Relaxed surfaces of ZrGeGa2 (Cmcm)

Miller indices refer to the conventional cell with roughly a = 3.9 Å, b = 37.9 Å, c = 3.9 Å. A slab's termination, or an adsorbate's site, needn't be the most stable one. Unless it was free, the lattice is the bulk crystal's, which may come from another functional.

A (010) slab (8 Ga, 4 Ge and 4 Zr atoms), relaxed in RPBE:
16
Lattice="3.9254 0 0 0 3.9455 0 0 0 31.7009" pbc="T T F"
Ge 2.944 1.973 7.416
Ga 0.981 0 7.614
Zr 0.981 1.973 9.791
Ga 2.944 0 9.872
Ga 0.981 0 12.139
Ga 2.944 1.973 12.102
Zr 2.944 0 14.414
Ge 0.981 1.973 14.868
Ge 2.944 1.973 16.832
Zr 0.981 0 17.287
Ga 2.944 0 19.562
Ga 0.981 1.973 19.599
Ga 0.981 0 21.829
Zr 2.944 1.973 21.91
Ga 2.944 0 24.087
Ge 0.981 1.973 24.285

A (010) slab with H added as an adsorbate (32 Ga, 16 Ge, 1 H and 16 Zr atoms), relaxed in RPBE with the first 32 atoms held:
65
Lattice="0 7.8909 0 -7.8507 -3.9455 0 0 0 31.7009" pbc="T T F"
Ge -4.907 -1.973 6.166
Ge -4.907 1.973 6.166
Ge -0.981 1.973 6.166
Ge -0.981 5.918 6.166
Ga -6.869 0 6.364
Ga -2.944 0 6.364
Ga -6.869 3.945 6.364
Ga -2.944 3.945 6.364
Zr -6.869 -1.973 8.541
Zr -6.869 1.973 8.541
Zr -2.944 1.973 8.541
Zr -2.944 5.918 8.541
Ga -4.907 0 8.622
Ga -0.981 0 8.622
Ga -4.907 3.945 8.622
Ga -0.981 3.945 8.622
Ga -4.907 -1.973 10.852
Ga -6.869 0 10.889
Ga -2.944 0 10.889
Ga -4.907 1.973 10.852
Ga -0.981 1.973 10.852
Ga -6.869 3.945 10.889
Ga -2.944 3.945 10.889
Ga -0.981 5.918 10.852
Zr -4.907 0 13.164
Zr -0.981 0 13.164
Zr -4.907 3.945 13.164
Zr -0.981 3.945 13.164
Ge -6.869 -1.973 13.618
Ge -6.869 1.973 13.618
Ge -2.944 1.973 13.618
Ge -2.944 5.918 13.618
Ge -4.905 -1.973 15.575
Ge -4.903 1.973 15.581
Ge -0.983 1.973 15.575
Ge -0.985 5.918 15.581
Zr -6.869 -0.003 16.059
Zr -2.944 0 16.074
Zr -6.869 3.949 16.059
Zr -2.944 3.946 16.074
Ga -6.869 -1.973 18.349
Ga -4.888 -0.005 18.323
Ga -1.001 0.004 18.324
Ga -6.869 1.972 18.326
Ga -4.888 3.949 18.324
Ga -1 3.94 18.323
Ga -2.939 1.972 18.386
Ga -2.949 5.918 18.386
Ga -6.869 0.024 20.422
Ga -6.869 3.919 20.42
Ga -2.943 -0.001 20.628
Zr -4.901 1.971 20.622
Ga -2.945 3.944 20.628
Zr -0.987 5.916 20.622
Zr -4.923 -1.973 20.827
Zr -0.965 1.972 20.827
Ga -0.987 -0.095 22.824
Ga -4.895 0.089 22.825
Ga -4.901 3.851 22.824
Ga -0.993 4.035 22.825
Ge -6.869 -1.971 22.959
Ge -6.869 1.965 22.98
Ge -3.012 1.971 23.154
Ge -2.876 5.916 23.154
H -6.869 -1.977 24.522

A (010) slab with H added as an adsorbate (32 Ga, 16 Ge, 1 H and 16 Zr atoms), relaxed in RPBE with the first 32 atoms held:
65
Lattice="0 7.8909 0 -7.8507 -3.9455 0 0 0 31.7009" pbc="T T F"
Ge -4.907 -1.973 6.166
Ge -4.907 1.973 6.166
Ge -0.981 1.973 6.166
Ge -0.981 5.918 6.166
Ga -6.869 0 6.364
Ga -2.944 0 6.364
Ga -6.869 3.945 6.364
Ga -2.944 3.945 6.364
Zr -6.869 -1.973 8.541
Zr -6.869 1.973 8.541
Zr -2.944 1.973 8.541
Zr -2.944 5.918 8.541
Ga -4.907 0 8.622
Ga -0.981 0 8.622
Ga -4.907 3.945 8.622
Ga -0.981 3.945 8.622
Ga -4.907 -1.973 10.852
Ga -6.869 0 10.889
Ga -2.944 0 10.889
Ga -4.907 1.973 10.852
Ga -0.981 1.973 10.852
Ga -6.869 3.945 10.889
Ga -2.944 3.945 10.889
Ga -0.981 5.918 10.852
Zr -4.907 0 13.164
Zr -0.981 0 13.164
Zr -4.907 3.945 13.164
Zr -0.981 3.945 13.164
Ge -6.869 -1.973 13.618
Ge -6.869 1.973 13.618
Ge -2.944 1.973 13.618
Ge -2.944 5.918 13.618
Ge -4.907 -1.972 15.591
Ge -4.907 1.972 15.591
Ge -0.982 1.973 15.583
Ge -0.982 5.918 15.583
Zr -6.868 0 16.058
Zr -2.946 0 16.059
Zr -6.858 3.945 16.052
Zr -2.955 3.945 16.051
Ga -4.905 0 18.329
Ga -0.978 0 18.301
Ga -4.907 3.945 18.339
Ga -0.985 3.945 18.301
Ga -6.859 -1.979 18.356
Ga -6.859 1.979 18.356
Ga -2.952 1.98 18.357
Ga -2.952 5.911 18.357
Ga -6.859 0 20.523
Ga -2.958 0 20.527
Zr -0.982 1.973 20.621
Ga -6.904 3.945 20.584
Ga -2.912 3.945 20.592
Zr -0.982 5.918 20.621
Zr -4.908 -2.023 20.773
Zr -4.908 2.023 20.773
Ga -4.908 0 22.839
Ge -6.948 -1.944 22.93
Ga -0.963 0 22.86
Ge -6.948 1.944 22.93
Ge -2.861 1.944 22.929
Ga -0.997 3.945 22.863
Ge -2.861 5.947 22.929
Ga -4.906 3.945 23.09
H -4.917 3.945 24.664

A (010) slab with OH added as an adsorbate (32 Ga, 16 Ge, 1 H, 1 O and 16 Zr atoms), relaxed in RPBE with the first 32 atoms held:
66
Lattice="0 7.8909 0 -7.8507 -3.9455 0 0 0 31.7009" pbc="T T F"
Ge -4.907 -1.973 6.166
Ge -4.907 1.973 6.166
Ge -0.981 1.973 6.166
Ge -0.981 5.918 6.166
Ga -6.869 0 6.364
Ga -2.944 0 6.364
Ga -6.869 3.945 6.364
Ga -2.944 3.945 6.364
Zr -6.869 -1.973 8.541
Zr -6.869 1.973 8.541
Zr -2.944 1.973 8.541
Zr -2.944 5.918 8.541
Ga -4.907 0 8.622
Ga -0.981 0 8.622
Ga -4.907 3.945 8.622
Ga -0.981 3.945 8.622
Ga -4.907 -1.973 10.852
Ga -6.869 0 10.889
Ga -2.944 0 10.889
Ga -4.907 1.973 10.852
Ga -0.981 1.973 10.852
Ga -6.869 3.945 10.889
Ga -2.944 3.945 10.889
Ga -0.981 5.918 10.852
Zr -4.907 0 13.164
Zr -0.981 0 13.164
Zr -4.907 3.945 13.164
Zr -0.981 3.945 13.164
Ge -6.869 -1.973 13.618
Ge -6.869 1.973 13.618
Ge -2.944 1.973 13.618
Ge -2.944 5.918 13.618
Ge -4.906 -1.969 15.588
Ge -4.906 1.974 15.588
Ge -0.982 1.975 15.579
Ge -0.982 5.92 15.58
Zr -6.866 0.002 16.064
Zr -2.948 0.002 16.063
Zr -6.858 3.948 16.054
Zr -2.954 3.948 16.057
Ga -4.906 0.003 18.339
Ga -0.986 0.003 18.299
Ga -4.904 3.949 18.338
Ga -0.985 3.948 18.304
Ga -6.862 -1.973 18.353
Ga -6.862 1.978 18.355
Ga -2.955 1.981 18.362
Ga -2.954 5.917 18.364
Ga -6.859 0.004 20.52
Ga -2.953 0.003 20.536
Ga -6.904 3.948 20.526
Zr -0.98 1.98 20.63
Ga -2.916 3.947 20.582
Zr -0.982 5.917 20.63
Zr -4.908 -2.013 20.785
Zr -4.909 2.019 20.785
Ge -6.964 -1.924 22.925
Ga -4.908 0.005 22.854
Ga -0.955 0 22.853
Ge -6.965 1.941 22.921
Ge -2.858 1.921 22.946
Ga -1.02 3.948 22.888
Ge -2.864 5.959 22.939
Ga -4.97 3.947 23.106
O -4.998 3.931 24.959
H -4.092 3.935 25.31

A (010) slab with OH added as an adsorbate (32 Ga, 16 Ge, 1 H, 1 O and 16 Zr atoms), relaxed in RPBE with the first 32 atoms held:
66
Lattice="0 7.8909 0 -7.8507 -3.9455 0 0 0 31.7009" pbc="T T F"
Ge -4.907 -1.973 6.166
Ge -4.907 1.973 6.166
Ge -0.981 1.973 6.166
Ge -0.981 5.918 6.166
Ga -6.869 0 6.364
Ga -2.944 0 6.364
Ga -6.869 3.945 6.364
Ga -2.944 3.945 6.364
Zr -6.869 -1.973 8.541
Zr -6.869 1.973 8.541
Zr -2.944 1.973 8.541
Zr -2.944 5.918 8.541
Ga -4.907 0 8.622
Ga -0.981 0 8.622
Ga -4.907 3.945 8.622
Ga -0.981 3.945 8.622
Ga -4.907 -1.973 10.852
Ga -6.869 0 10.889
Ga -2.944 0 10.889
Ga -4.907 1.973 10.852
Ga -0.981 1.973 10.852
Ga -6.869 3.945 10.889
Ga -2.944 3.945 10.889
Ga -0.981 5.918 10.852
Zr -4.907 0 13.164
Zr -0.981 0 13.164
Zr -4.907 3.945 13.164
Zr -0.981 3.945 13.164
Ge -6.869 -1.973 13.618
Ge -6.869 1.973 13.618
Ge -2.944 1.973 13.618
Ge -2.944 5.918 13.618
Ge -4.902 -1.978 15.569
Ge -4.904 1.98 15.572
Ge -0.981 1.972 15.566
Ge -0.981 5.919 15.567
Zr -6.868 -0.003 16.091
Zr -2.938 0 16.086
Zr -6.871 3.948 16.095
Zr -2.938 3.948 16.094
Ga -6.872 -2.104 18.335
Ga -4.817 -0.002 18.258
Ga -6.862 2.102 18.327
Ga -1.078 3.953 18.293
Ga -0.99 0 18.361
Ga -2.942 1.992 18.399
Ga -4.871 3.95 18.406
Ga -2.95 5.905 18.424
Ga -6.867 -0.011 19.865
Ga -2.879 0.033 20.423
Zr -4.968 1.897 20.68
Ga -2.969 3.909 20.682
Zr -0.926 2.037 20.774
Ga -6.85 3.949 20.76
Zr -0.941 5.87 20.83
Zr -4.926 -1.895 20.862
Ga -7.126 -0.028 22.424
Ga -4.365 0.147 22.843
Ga -0.963 0.074 22.814
Ga -4.894 3.864 22.833
Ge -2.809 5.884 22.949
Ge -2.862 2.2 23.05
Ge -6.835 2.24 23.426
Ge -6.818 -2.271 23.519
O -2.507 5.582 24.747
H -3.341 5.4 25.214
